Relaxed point defects in C2B9N9 (Pm)

Each is one defect in a periodic cell, named by the atoms that it adds and removes. Nearby atoms may have rearranged, and its site needn't be the most stable one. Unless it was free, the lattice is the bulk crystal's, which may come from another functional.

One interstitial B atom (B55C12N54, charge -1), loosely relaxed in r2SCAN+rVV10:
121
Lattice="-8.6461 0 -0.005 -0.0074 0 -9.7946 0 -12.4898 0" pbc="T T T"
C -4.485 -12.377 -9.774
C -0.133 -12.392 -9.759
C -0.818 -11.137 -9.79
B -6.549 -6.12 -9.751
N -7.267 -4.861 -9.786
B -4.385 -4.873 -9.771
N -2.944 -4.854 -9.762
B -0.063 -4.873 -9.78
N -7.269 -2.339 -9.792
C -6.599 -1.106 -9.767
C -5.192 -1.103 -9.779
C -7.342 -12.377 -9.74
C -6.591 -11.146 -9.722
C -5.192 -11.147 -9.731
N -7.258 -9.899 -9.68
B -0.057 -9.85 -9.66
B -6.543 -8.628 -9.678
N -7.271 -7.375 -9.715
B -4.389 -7.358 -9.653
B -0.068 -7.367 -9.693
N -5.107 -6.115 -9.729
B -2.223 -6.111 -9.707
N -0.782 -6.117 -9.727
B -4.408 -9.845 -9.621
N -5.115 -8.597 -9.616
B -2.239 -8.621 -9.572
N -0.786 -8.605 -9.616
N -2.949 -7.358 -9.611
N -2.985 -9.856 -9.509
B -7.212 -12.484 -6.589
N -5.771 -12.485 -6.575
B -2.888 -12.483 -6.596
N -1.446 -12.485 -6.598
N -7.932 -11.236 -6.571
B -5.049 -11.237 -6.557
N -3.61 -11.236 -6.556
B -0.729 -11.234 -6.563
N -7.934 -3.743 -6.559
N -3.611 -3.743 -6.552
B -0.73 -3.741 -6.558
B -7.213 -2.492 -6.579
N -5.772 -2.494 -6.577
B -2.89 -2.491 -6.586
N -1.448 -2.494 -6.596
N -7.931 -1.246 -6.598
B -5.05 -1.241 -6.593
N -3.609 -1.245 -6.597
B -0.727 -1.241 -6.609
B -7.214 -9.988 -6.526
N -5.772 -9.987 -6.52
B -2.888 -9.989 -6.518
N -1.448 -9.987 -6.531
N -7.934 -8.737 -6.503
B -5.051 -8.741 -6.484
N -3.611 -8.738 -6.47
B -0.73 -8.743 -6.488
B -7.215 -7.491 -6.488
N -5.773 -7.489 -6.474
B -2.891 -7.492 -6.464
N -1.449 -7.49 -6.471
N -7.935 -6.239 -6.498
B -5.053 -6.241 -6.483
N -3.612 -6.24 -6.474
B -0.732 -6.242 -6.491
B -7.215 -4.992 -6.522
N -5.773 -4.99 -6.514
B -2.892 -4.992 -6.513
N -1.45 -4.991 -6.519
B -5.053 -3.741 -6.548
N -2.093 -11.385 -3.515
N -2.09 -1.378 -3.465
N -4.255 -0.121 -3.452
B -1.374 -0.12 -3.497
N -6.399 -11.351 -3.422
B -3.519 -11.365 -3.44
B -7.845 -11.334 -3.432
N -8.543 -10.097 -3.41
B -1.371 -2.613 -3.367
B -7.857 -1.351 -3.379
N -6.414 -1.362 -3.373
B -3.53 -1.361 -3.424
N -8.571 -0.11 -3.43
B -5.691 -0.111 -3.412
B -5.676 -10.105 -3.349
N -4.238 -10.11 -3.322
B -7.848 -8.868 -3.326
N -6.398 -8.851 -3.316
B -3.51 -8.855 -3.279
B -5.687 -7.606 -3.27
N -4.249 -7.601 -3.261
B -5.697 -5.105 -3.252
B -1.374 -5.108 -3.26
B -7.859 -3.856 -3.288
N -6.417 -3.855 -3.271
B -3.536 -3.857 -3.298
N -2.095 -3.859 -3.295
N -8.575 -2.609 -3.346
B -5.696 -2.606 -3.33
N -4.254 -2.61 -3.345
N -2.091 -8.84 -3.246
N -8.569 -7.604 -3.233
B -1.375 -7.618 -3.244
B -7.858 -6.362 -3.236
N -6.412 -6.353 -3.238
B -3.53 -6.357 -3.249
N -2.09 -6.351 -3.247
N -8.577 -5.105 -3.247
N -4.255 -5.105 -3.249
B -1.353 -10.141 -2.966
B -1.502 -10.717 -1.394
C -2.336 -11.098 -0.184
C -3.045 -12.391 -0.017
B -6.533 -3.608 -0.005
N -5.098 -3.632 -0.006
B -2.208 -3.601 -0.003
N -0.771 -3.629 -0.009
B -4.39 -2.382 -0.009
B -0.071 -2.371 -0.009
N -2.943 -2.337 -0.007
C -2.294 -1.081 -0.014
C -0.85 -1.091 -0.008

One interstitial B atom (B55C12N54, charge -3), loosely relaxed in r2SCAN+rVV10:
121
Lattice="-8.6461 0 -0.005 -0.0074 0 -9.7946 0 -12.4898 0" pbc="T T T"
B -6.308 -8.769 -9.768
N -4.868 -8.739 -9.78
B -6.309 -3.716 -9.766
N -4.869 -3.744 -9.781
C -2.077 -11.374 -9.743
B -8.495 -10.016 -9.692
N -7.028 -10.029 -9.71
B -4.145 -9.993 -9.715
B -8.496 -2.468 -9.68
N -7.028 -2.457 -9.704
B -4.145 -2.49 -9.716
C -2.071 -1.108 -9.745
C -7.09 -12.487 -9.578
C -6.355 -11.267 -9.634
C -4.951 -11.273 -9.57
C -6.356 -1.219 -9.629
C -4.952 -1.21 -9.565
C -8.531 -12.486 -9.529
C -0.593 -11.273 -9.516
C -0.59 -1.21 -9.507
C -4.264 -12.487 -9.409
C -2.854 -12.488 -8.935
B -2.863 -12.487 -7.205
N -3.601 -11.222 -6.736
N -3.6 -1.263 -6.736
N -1.413 0.001 -6.739
B -0.714 -11.261 -6.632
B -5.015 -11.239 -6.604
B -2.884 -10.008 -6.63
N -1.436 -9.988 -6.619
B -0.724 -8.756 -6.569
N -1.44 -7.492 -6.554
B -0.725 -6.243 -6.553
N -1.44 -4.994 -6.552
B -0.724 -3.73 -6.564
B -2.884 -2.478 -6.627
N -1.436 -2.498 -6.612
B -5.014 -1.247 -6.603
B -0.714 -1.226 -6.63
B -7.185 -12.488 -6.507
N -5.747 -12.488 -6.546
N -7.912 -11.24 -6.488
B -7.201 -10.001 -6.505
N -5.76 -9.986 -6.505
N -7.923 -8.74 -6.533
B -5.041 -8.747 -6.527
N -3.602 -8.737 -6.537
B -7.208 -7.496 -6.538
N -5.765 -7.49 -6.524
B -2.882 -7.497 -6.544
N -7.927 -6.243 -6.55
B -5.046 -6.243 -6.53
N -3.604 -6.243 -6.533
B -7.208 -4.99 -6.537
N -5.764 -4.995 -6.523
B -2.882 -4.99 -6.542
N -7.923 -3.746 -6.53
B -5.041 -3.739 -6.524
N -3.601 -3.749 -6.535
B -7.2 -2.486 -6.501
N -5.759 -2.499 -6.502
N -7.912 -1.246 -6.484
B -3.742 -11.239 -3.397
N -2.329 -11.221 -3.384
N -4.486 -9.987 -3.401
B -1.611 -10.012 -3.358
B -3.761 -8.75 -3.381
N -2.321 -8.737 -3.394
B -1.601 -7.501 -3.353
N -2.321 -3.76 -3.388
B -3.761 -3.746 -3.376
N -4.486 -2.509 -3.396
B -1.611 -2.486 -3.35
B -3.743 -1.257 -3.392
N -2.329 -1.277 -3.374
N -6.639 -11.243 -3.299
B -5.922 -10.002 -3.337
N -0.159 -9.995 -3.264
B -8.092 -8.761 -3.295
N -6.645 -8.745 -3.301
B -5.926 -7.501 -3.314
N -4.484 -7.494 -3.337
N -0.158 -7.497 -3.321
B -8.088 -6.249 -3.315
N -6.643 -6.247 -3.299
B -3.762 -6.248 -3.34
N -2.32 -6.248 -3.346
B -5.926 -4.994 -3.311
N -4.483 -5.002 -3.334
B -1.6 -4.996 -3.35
N -0.157 -5 -3.318
N -6.645 -3.751 -3.298
B -8.092 -3.736 -3.291
B -5.922 -2.494 -3.332
N -0.159 -2.501 -3.259
N -6.638 -1.252 -3.295
B -5.911 -0.003 -3.302
N -4.475 -0.003 -3.338
B -8.092 -11.267 -3.228
B -8.092 -1.23 -3.224
N -0.15 -0.004 -3.127
B -1.664 -0.002 -2.811
B -1.989 -12.482 -1.118
B -1.988 -6.241 -0.054
N -0.546 -6.243 -0.056
N -2.708 -10.028 -0.009
B -1.983 -8.786 -0.029
N -0.539 -8.737 -0.014
B -8.479 -7.502 -0.037
N -7.028 -7.504 -0.012
B -4.146 -7.493 -0.035
N -2.706 -7.504 -0.046
B -6.313 -6.242 -0.024
N -4.867 -6.241 -0.041
B -8.48 -4.984 -0.033
N -7.029 -4.981 -0.009
B -4.145 -4.99 -0.035
N -2.705 -4.977 -0.045
B -1.981 -3.695 -0.027
N -0.537 -3.748 -0.005
N -2.708 -2.455 -0.012

One interstitial B atom (B55C12N54, charge +2, atomic moments summing to 0.6 μB), loosely relaxed in r2SCAN+rVV10:
121
Lattice="-8.6461 0 -0.005 -0.0074 0 -9.7946 0 -12.4898 0" pbc="T T T"
C -2.232 -11.267 -9.795
N -7.174 -10.034 -9.784
B -4.315 -9.986 -9.765
N -7.173 -2.455 -9.784
B -4.313 -2.505 -9.764
C -2.23 -1.222 -9.794
C -6.496 -11.258 -9.686
C -5.096 -11.269 -9.685
C -6.494 -1.233 -9.686
C -5.094 -1.221 -9.684
C -8.643 0 -9.651
C -4.405 0 -9.661
C -2.965 0 -9.706
C -7.213 -0.001 -9.617
B -2.881 -7.494 -6.557
N -1.44 -7.496 -6.558
N -7.925 -6.246 -6.555
B -5.044 -6.247 -6.554
N -3.602 -6.246 -6.564
B -0.72 -6.247 -6.557
B -2.881 -4.999 -6.557
N -1.44 -4.997 -6.558
N -7.924 -11.242 -6.466
B -5.042 -11.243 -6.48
N -3.6 -11.242 -6.484
B -0.718 -11.241 -6.485
B -7.203 -9.991 -6.495
N -5.763 -9.994 -6.494
B -2.882 -9.992 -6.514
N -1.44 -9.994 -6.52
N -7.925 -8.744 -6.527
B -5.044 -8.744 -6.527
N -3.602 -8.745 -6.541
B -0.719 -8.742 -6.535
B -7.204 -7.494 -6.543
N -5.763 -7.496 -6.544
B -7.204 -4.999 -6.545
N -5.763 -4.997 -6.546
B -0.719 -3.751 -6.536
N -7.925 -3.749 -6.529
B -5.044 -3.749 -6.529
N -3.601 -3.748 -6.541
B -7.203 -2.502 -6.498
N -5.763 -2.499 -6.497
B -2.882 -2.501 -6.514
N -1.439 -2.499 -6.521
N -7.923 -1.251 -6.469
B -5.042 -1.25 -6.481
N -3.599 -1.251 -6.485
B -0.718 -1.252 -6.486
B -7.2 -0.002 -6.463
N -5.761 -0.002 -6.452
B -2.882 -0.002 -6.481
N -1.437 -0.002 -6.47
N -4.387 -12.486 -3.305
B -3.676 -11.234 -3.334
N -2.225 -11.233 -3.316
B -5.821 -9.978 -3.286
N -4.384 -9.987 -3.317
B -1.506 -9.977 -3.295
B -7.979 -8.728 -3.298
N -6.543 -8.738 -3.288
B -3.663 -8.736 -3.327
N -2.219 -8.739 -3.309
B -5.819 -7.486 -3.317
N -4.379 -7.491 -3.315
B -1.496 -7.486 -3.322
N -0.056 -7.491 -3.315
B -7.981 -6.241 -3.329
N -6.542 -6.242 -3.316
B -3.659 -6.241 -3.324
N -2.218 -6.242 -3.317
B -5.819 -4.997 -3.316
N -4.379 -4.992 -3.314
B -1.497 -4.997 -3.321
N -0.056 -4.991 -3.315
B -7.978 -3.755 -3.298
N -6.542 -3.744 -3.288
B -3.663 -3.748 -3.326
N -2.218 -3.743 -3.308
B -5.82 -2.505 -3.286
N -4.384 -2.496 -3.317
B -1.505 -2.506 -3.294
B -3.676 -1.249 -3.334
N -2.225 -1.249 -3.315
B -5.819 -12.486 -3.234
B -1.566 -12.486 -3.224
N -6.546 -11.237 -3.204
N -0.06 -9.99 -3.23
N -0.059 -2.493 -3.23
N -6.546 -1.245 -3.206
B -7.958 -11.188 -3.131
B -7.957 -1.294 -3.132
N -0.071 -12.486 -2.819
B -0.527 -12.488 -1.363
C -0.77 -11.295 -0.204
C -0.768 -1.195 -0.205
B -8.607 -9.978 -0.116
B -2.1 -8.751 -0.063
N -0.667 -8.744 -0.081
B -8.593 -7.487 -0.052
N -2.831 -7.511 -0.058
B -2.108 -6.246 -0.06
B -8.592 -5.004 -0.052
N -2.83 -4.979 -0.058
B -2.1 -3.74 -0.062
N -0.667 -3.746 -0.081
B -8.606 -2.513 -0.116
N -2.839 -10.048 -0.02
B -6.433 -8.754 -0.005
N -4.995 -8.741 -0.004
N -7.155 -7.506 -0.037
B -4.275 -7.49 -0.039
B -6.434 -6.245 -0.039
N -4.991 -6.245 -0.042
N -0.67 -6.245 -0.047
N -7.155 -4.984 -0.037
B -4.274 -5 -0.039
B -6.432 -3.737 -0.005
N -4.994 -3.749 -0.004
N -2.836 -2.441 -0.018

One interstitial B atom (B55C12N54, charge -2, atomic moments summing to 0.6 μB), loosely relaxed in r2SCAN+rVV10:
121
Lattice="-8.6461 0 -0.005 -0.0074 0 -9.7946 0 -12.4898 0" pbc="T T T"
N -2.722 -10.027 -9.787
B -6.312 -8.761 -9.786
N -4.875 -8.737 -9.79
B -6.312 -3.714 -9.783
N -4.874 -3.739 -9.789
N -2.719 -2.446 -9.785
C -2.084 -11.357 -9.701
C -6.363 -11.263 -9.653
B -8.495 -9.994 -9.726
N -7.042 -10.026 -9.736
B -4.156 -9.989 -9.714
B -8.495 -2.485 -9.716
N -7.041 -2.45 -9.73
B -4.156 -2.487 -9.711
C -2.073 -1.124 -9.69
C -7.094 -12.484 -9.61
C -4.961 -11.271 -9.572
C -6.36 -1.214 -9.649
C -4.959 -1.204 -9.568
C -8.533 -12.481 -9.549
C -0.614 -11.279 -9.545
C -0.613 -1.199 -9.533
C -4.269 -12.482 -9.41
C -2.861 -12.485 -8.928
B -2.877 0.001 -7.171
N -3.61 -11.223 -6.728
N -3.609 -1.268 -6.731
N -1.423 -0.001 -6.724
B -0.725 -11.262 -6.602
B -5.026 -11.241 -6.597
B -2.892 -10.007 -6.621
N -1.442 -9.992 -6.615
B -0.729 -8.756 -6.56
N -1.445 -7.495 -6.553
N -1.445 -4.996 -6.551
B -0.729 -3.736 -6.557
B -2.891 -2.484 -6.619
N -1.441 -2.499 -6.612
B -5.025 -1.25 -6.598
B -0.724 -1.229 -6.602
N -5.758 -0.001 -6.552
N -7.922 -11.241 -6.497
B -7.206 -10 -6.502
N -5.767 -9.989 -6.506
N -7.93 -8.743 -6.529
B -5.047 -8.748 -6.523
N -3.608 -8.739 -6.536
B -7.213 -7.498 -6.532
N -5.771 -7.493 -6.522
B -2.888 -7.498 -6.54
N -7.932 -6.245 -6.545
B -5.05 -6.246 -6.526
N -3.609 -6.245 -6.531
B -0.729 -6.246 -6.548
B -7.212 -4.993 -6.531
N -5.77 -4.998 -6.521
B -2.887 -4.993 -6.539
N -3.607 -3.752 -6.534
N -7.929 -3.748 -6.528
B -5.047 -3.743 -6.521
B -7.205 -2.492 -6.501
N -5.766 -2.502 -6.504
N -7.921 -1.25 -6.499
B -7.194 -0.001 -6.511
B -3.736 -11.242 -3.377
N -4.476 -9.99 -3.389
B -3.752 -8.751 -3.369
N -2.312 -8.739 -3.374
N -2.311 -3.761 -3.37
B -3.751 -3.749 -3.367
N -4.475 -2.51 -3.386
B -3.734 -1.258 -3.37
B -8.077 -11.266 -3.266
N -6.627 -11.245 -3.326
N -2.32 -11.223 -3.341
B -5.913 -10.002 -3.345
B -1.602 -10.01 -3.338
N -0.149 -9.997 -3.257
B -8.081 -8.76 -3.292
N -6.636 -8.746 -3.3
B -5.916 -7.502 -3.31
N -4.474 -7.497 -3.329
B -1.592 -7.502 -3.34
N -0.149 -7.498 -3.304
N -2.312 -6.25 -3.335
B -8.079 -6.25 -3.305
N -6.635 -6.25 -3.29
B -3.754 -6.25 -3.334
B -5.916 -4.998 -3.309
N -4.474 -5.003 -3.328
B -1.593 -4.999 -3.338
N -0.149 -5.001 -3.303
N -6.634 -3.754 -3.3
B -8.081 -3.741 -3.292
B -5.912 -2.498 -3.344
B -1.601 -2.489 -3.331
N -0.148 -2.503 -3.257
N -6.626 -1.255 -3.325
N -2.319 -1.276 -3.328
B -8.076 -1.235 -3.265
B -5.901 -0.005 -3.325
N -4.465 -0.005 -3.328
N -0.131 -0.006 -3.184
B -1.622 -0.002 -2.818
B -1.889 -12.465 -1.115
N -2.712 -7.501 -0.054
N -4.873 -6.238 -0.051
B -1.993 -6.238 -0.062
N -0.549 -6.238 -0.06
N -2.711 -4.974 -0.054
B -1.991 -8.778 -0.033
N -0.544 -8.736 -0.026
B -8.48 -7.492 -0.048
N -7.033 -7.502 -0.027
B -4.152 -7.489 -0.044
B -6.317 -6.238 -0.038
B -8.478 -4.985 -0.045
N -7.032 -4.974 -0.024
B -4.151 -4.987 -0.044
B -1.99 -3.698 -0.03
N -0.544 -3.741 -0.018

One interstitial C atom (B54C13N54, charge +2), loosely relaxed in r2SCAN+rVV10:
121
Lattice="-8.6461 0 -0.005 -0.0074 0 -9.7946 0 -12.4898 0" pbc="T T T"
C -8.615 -12.488 -9.775
N -5.032 -8.741 -9.774
N -5.03 -3.748 -9.773
N -2.869 -2.44 -9.793
C -6.508 -11.263 -9.66
B -4.338 -9.983 -9.732
B -4.337 -2.505 -9.73
C -6.508 -1.225 -9.662
C -2.992 -0.001 -9.712
C -5.109 -11.266 -9.648
C -5.109 -1.222 -9.648
C -7.193 0.001 -9.583
C -4.431 0.001 -9.628
B -2.876 -7.494 -6.557
N -1.435 -7.496 -6.561
N -7.921 -6.246 -6.555
B -5.039 -6.246 -6.55
N -3.598 -6.246 -6.564
B -0.716 -6.246 -6.56
B -2.877 -4.998 -6.557
N -1.436 -4.995 -6.561
N -7.916 -11.242 -6.462
B -5.035 -11.242 -6.471
N -3.592 -11.242 -6.475
B -0.71 -11.241 -6.483
B -7.197 -9.99 -6.491
N -5.757 -9.993 -6.487
B -2.875 -9.992 -6.509
N -1.432 -9.994 -6.518
N -7.919 -8.744 -6.525
B -5.038 -8.743 -6.522
N -3.596 -8.745 -6.538
B -0.714 -8.742 -6.536
B -7.2 -7.493 -6.541
N -5.759 -7.496 -6.539
B -7.2 -4.999 -6.542
N -5.759 -4.997 -6.54
N -7.919 -3.748 -6.527
B -5.039 -3.749 -6.522
N -3.597 -3.747 -6.537
B -0.714 -3.75 -6.537
B -7.197 -2.502 -6.493
N -5.757 -2.498 -6.489
B -2.876 -2.5 -6.508
N -1.433 -2.497 -6.518
B -0.71 -1.252 -6.483
N -7.916 -1.25 -6.464
B -5.036 -1.25 -6.471
N -3.593 -1.25 -6.475
B -7.192 -0.001 -6.459
B -2.874 -0.001 -6.472
N -1.43 -0.001 -6.464
N -5.753 -0.001 -6.438
N -4.367 -12.485 -3.295
B -3.653 -11.235 -3.331
N -2.201 -11.235 -3.319
B -5.801 -9.98 -3.272
N -4.365 -9.99 -3.312
B -1.487 -9.978 -3.291
B -7.959 -8.729 -3.293
N -6.523 -8.741 -3.281
B -3.645 -8.737 -3.327
N -2.2 -8.741 -3.309
B -5.803 -7.487 -3.317
N -4.363 -7.493 -3.315
B -1.477 -7.487 -3.323
N -0.037 -7.493 -3.318
B -7.962 -6.242 -3.334
N -6.523 -6.241 -3.318
B -3.642 -6.244 -3.325
N -2.201 -6.244 -3.318
B -5.802 -4.996 -3.317
N -4.362 -4.994 -3.315
B -1.479 -4.999 -3.323
N -0.039 -4.992 -3.318
B -7.96 -3.756 -3.293
N -6.525 -3.743 -3.282
B -3.646 -3.749 -3.327
N -2.201 -3.745 -3.309
B -5.801 -2.504 -3.273
N -4.365 -2.496 -3.313
B -1.49 -2.506 -3.291
B -3.656 -1.249 -3.331
N -2.204 -1.249 -3.317
B -1.549 -12.488 -3.218
N -6.525 -11.241 -3.168
N -0.039 -9.993 -3.207
N -0.042 -2.493 -3.207
N -6.529 -1.246 -3.169
B -5.796 0.001 -3.203
B -7.933 -11.186 -3.084
B -7.937 -1.3 -3.084
N -0.062 -12.487 -2.741
C -0.523 0 -1.325
C -0.822 -11.32 -0.359
C -0.822 -1.168 -0.36
B -8.627 -9.992 -0.219
B -8.626 -2.497 -0.223
B -2.124 -8.751 -0.077
N -0.691 -8.756 -0.131
B -8.62 -7.491 -0.073
N -7.184 -7.507 -0.05
N -2.857 -7.512 -0.054
B -2.135 -6.245 -0.062
N -0.697 -6.244 -0.058
B -8.619 -4.998 -0.073
N -7.183 -4.98 -0.05
N -2.856 -4.976 -0.053
B -2.122 -3.739 -0.076
N -0.69 -3.732 -0.131
C -2.266 -11.272 -0.031
N -7.195 -10.043 -0.016
N -2.862 -10.049 -0.002
B -6.465 -8.758 -0.006
B -4.304 -7.492 -0.023
B -6.463 -6.244 -0.041
N -5.019 -6.245 -0.03
B -4.303 -4.999 -0.022
B -6.462 -3.73 -0.005
N -7.194 -2.445 -0.017
C -2.265 -1.219 -0.029

One interstitial C atom (B54C13N54, charge -2), loosely relaxed in r2SCAN+rVV10:
121
Lattice="-8.6461 0 -0.005 -0.0074 0 -9.7946 0 -12.4898 0" pbc="T T T"
B -6.416 -8.739 -9.751
N -2.836 -7.468 -9.751
B -6.446 -6.246 -9.754
B -2.117 -6.225 -9.758
N -0.685 -6.215 -9.759
B -8.617 -4.997 -9.764
N -7.166 -4.964 -9.766
B -4.286 -4.98 -9.753
B -6.447 -3.716 -9.764
N -5.006 -3.731 -9.757
N -0.682 -3.728 -9.751
B -8.625 -2.479 -9.755
N -7.172 -2.439 -9.757
C -7.253 -12.466 -9.742
C -4.386 -12.475 -9.732
C -2.932 -12.48 -9.727
C -0.076 -12.457 -9.734
C -5.079 -11.255 -9.727
C -2.185 -11.258 -9.732
C -0.771 -11.251 -9.732
C -6.501 -11.234 -9.733
N -7.137 -10.012 -9.736
B -4.272 -9.974 -9.737
N -2.842 -10.033 -9.734
N -4.979 -8.719 -9.746
N -7.138 -7.489 -9.749
B -4.252 -7.471 -9.749
N -4.996 -6.223 -9.745
N -2.847 -4.954 -9.747
B -2.119 -3.71 -9.749
B -4.302 -2.48 -9.75
N -2.85 -2.443 -9.74
C -6.511 -1.186 -9.746
C -5.093 -1.203 -9.74
C -2.182 -1.2 -9.732
C -0.773 -1.198 -9.734
N -0.673 -8.723 -9.006
B -0.713 -8.745 -6.672
B -7.199 -12.487 -6.587
N -7.917 -11.242 -6.591
B -5.035 -11.242 -6.579
N -3.595 -11.243 -6.561
B -0.715 -11.238 -6.591
B -7.2 -9.989 -6.589
N -5.756 -9.994 -6.568
B -2.87 -9.993 -6.585
N -1.437 -9.998 -6.576
N -7.913 -8.744 -6.565
B -5.035 -8.745 -6.575
N -3.596 -8.744 -6.576
B -7.201 -7.501 -6.577
N -5.757 -7.495 -6.552
B -2.871 -7.497 -6.573
N -1.438 -7.49 -6.561
B -0.718 -6.252 -6.567
N -7.921 -6.246 -6.569
B -5.038 -6.249 -6.552
B -7.203 -5.002 -6.562
N -7.921 -3.749 -6.55
B -7.201 -2.498 -6.56
N -7.918 -1.251 -6.565
B -5.037 -1.247 -6.567
B -0.715 -1.247 -6.566
N -5.757 -0.002 -6.561
B -2.874 0.001 -6.567
N -1.434 -0.003 -6.551
N -3.598 -6.245 -6.538
N -5.759 -4.996 -6.543
B -2.877 -4.999 -6.541
N -1.437 -4.995 -6.535
B -5.04 -3.748 -6.546
N -3.598 -3.748 -6.533
B -0.717 -3.749 -6.546
N -5.759 -2.499 -6.549
B -2.877 -2.498 -6.546
N -1.436 -2.499 -6.542
N -3.595 -1.251 -6.549
N -0.047 -10.012 -3.463
N -0.046 -7.507 -3.454
B -7.977 -11.253 -3.386
N -6.533 -11.258 -3.352
N -2.209 -11.256 -3.357
B -1.487 -10.005 -3.409
B -7.98 -8.761 -3.406
B -3.645 -8.762 -3.363
N -2.213 -8.759 -3.442
B -1.485 -7.516 -3.391
B -7.978 -6.269 -3.358
N -0.048 -0.017 -3.351
B -3.649 -11.257 -3.334
B -5.813 -10.008 -3.341
N -4.372 -10.009 -3.344
N -6.535 -8.76 -3.349
B -5.814 -7.515 -3.321
N -4.372 -7.513 -3.32
N -6.534 -6.263 -3.318
B -3.649 -6.267 -3.298
N -2.209 -6.264 -3.319
B -5.814 -5.018 -3.285
N -4.371 -5.014 -3.272
B -1.489 -5.018 -3.295
N -0.048 -5.012 -3.31
B -7.975 -3.765 -3.292
N -6.532 -3.765 -3.281
B -3.651 -3.765 -3.271
N -2.209 -3.764 -3.271
B -5.814 -2.514 -3.287
N -4.371 -2.516 -3.281
B -1.489 -2.513 -3.284
N -0.047 -2.514 -3.288
B -7.974 -1.261 -3.314
N -6.532 -1.267 -3.311
B -3.651 -1.264 -3.295
N -2.21 -1.266 -3.302
B -5.813 -0.014 -3.319
N -4.371 -0.017 -3.319
B -1.489 -0.013 -3.329
C -0.662 -8.728 -0.843
B 0 -9.902 -0.021
B -2.01 -8.742 -0.037
B -8.632 -7.553 -0.05

One interstitial C atom (B54C13N54, charge -4), loosely relaxed in r2SCAN+rVV10:
121
Lattice="-8.6461 0 -0.005 -0.0074 0 -9.7946 0 -12.4898 0" pbc="T T T"
C -4.407 -12.467 -9.771
C -6.504 -11.263 -9.785
N -7.195 -10.021 -9.75
B -0.022 -9.973 -9.79
B -4.263 -9.845 -9.781
B -2.314 -8.751 -9.782
B -0.01 -7.532 -9.785
B -6.444 -6.28 -9.765
N -5.015 -6.294 -9.789
B -4.32 -5.053 -9.754
B -8.635 -5.024 -9.78
N -5.027 -3.774 -9.792
B -2.144 -3.751 -9.753
N -0.702 -3.77 -9.764
B -8.651 -2.502 -9.769
B -4.328 -2.51 -9.774
N -2.876 -2.479 -9.772
C -6.524 -1.222 -9.789
C -5.114 -1.21 -9.77
C -7.258 -0.001 -9.775
C -0.074 -12.487 -9.726
C -0.769 -11.284 -9.679
B -4.234 -7.649 -9.688
N -7.199 -7.529 -9.708
N -0.718 -6.259 -9.717
N -2.867 -5.001 -9.676
C -2.211 -1.224 -9.728
C -0.783 -1.23 -9.718
C -2.95 -0.024 -9.69
C -2.202 -11.275 -9.531
B -6.472 -8.771 -9.481
B -2.149 -6.259 -9.468
N -2.825 -10.13 -9.28
N -5.111 -8.758 -8.937
N -2.825 -7.452 -8.949
B -5.043 -8.762 -7.247
B -2.862 -7.506 -7.24
N -3.594 -8.756 -6.879
N -5.771 -10.017 -6.761
N -5.769 -7.484 -6.79
N -1.414 -7.496 -6.76
N -3.607 -6.231 -6.798
B -2.899 -9.955 -6.687
B -5.034 -6.267 -6.691
B -5.047 -11.23 -6.617
N -3.606 -11.242 -6.569
B -7.184 -10 -6.628
N -1.435 -9.989 -6.58
N -7.912 -8.749 -6.627
B -0.714 -8.737 -6.646
B -7.177 -7.498 -6.641
B -0.72 -6.272 -6.619
B -2.899 -5.021 -6.633
N -1.443 -5.001 -6.608
B -7.207 -12.488 -6.523
B -2.891 -12.473 -6.53
N -7.926 -11.247 -6.517
B -0.726 -11.227 -6.535
N -7.92 -6.247 -6.522
B -7.202 -5.009 -6.513
N -5.763 -5 -6.518
N -7.93 -3.752 -6.507
B -5.048 -3.757 -6.51
B -0.73 -3.759 -6.54
N -3.606 -3.748 -6.515
B -7.211 -2.502 -6.506
N -5.769 -2.502 -6.489
B -2.89 -2.5 -6.511
N -1.446 -2.502 -6.515
N -7.929 -1.255 -6.507
N -3.606 -1.251 -6.501
B -5.049 -1.247 -6.508
B -0.728 -1.245 -6.521
N -5.768 -0.007 -6.508
N -1.444 -0.001 -6.503
B -5.772 -12.475 -3.363
N -4.334 -12.485 -3.36
B -7.931 -11.226 -3.365
N -6.494 -11.236 -3.385
N -0.003 -9.985 -3.351
N -0.004 -7.484 -3.352
B -7.936 -6.243 -3.362
N -6.499 -6.23 -3.377
B -5.776 -4.992 -3.358
N -4.337 -4.978 -3.353
N -6.498 -1.242 -3.353
B -1.457 -12.466 -3.29
N -0.011 -12.481 -3.334
B -3.625 -11.208 -3.273
B -5.747 -9.982 -3.303
B -1.458 -9.957 -3.271
B -7.924 -8.736 -3.341
N -6.49 -8.733 -3.293
B -5.749 -7.485 -3.317
B -1.459 -7.512 -3.279
B -3.629 -6.258 -3.293
B -1.462 -5.002 -3.287
N -0.015 -4.985 -3.315
B -7.942 -3.74 -3.323
N -6.5 -3.735 -3.336
B -3.62 -3.741 -3.328
N -2.175 -3.737 -3.291
B -5.779 -2.487 -3.34
N -4.337 -2.487 -3.334
B -1.458 -2.486 -3.297
N -0.014 -2.488 -3.305
B -7.939 -1.234 -3.331
B -3.616 -1.231 -3.33
N -2.173 -1.239 -3.306
N -2.17 -11.231 -3.247
N -4.34 -9.999 -3.199
N -2.155 -8.733 -3.197
N -4.343 -7.465 -3.237
N -2.173 -6.237 -3.25
B -3.62 -8.722 -2.658
C -3.641 -8.661 -1.046
N -0.742 -8.74 -0.084
C -5.087 -11.229 -0.047
N -7.18 -5.008 -0.014
B -6.459 -3.748 -0.014
N -7.185 -2.477 -0.004
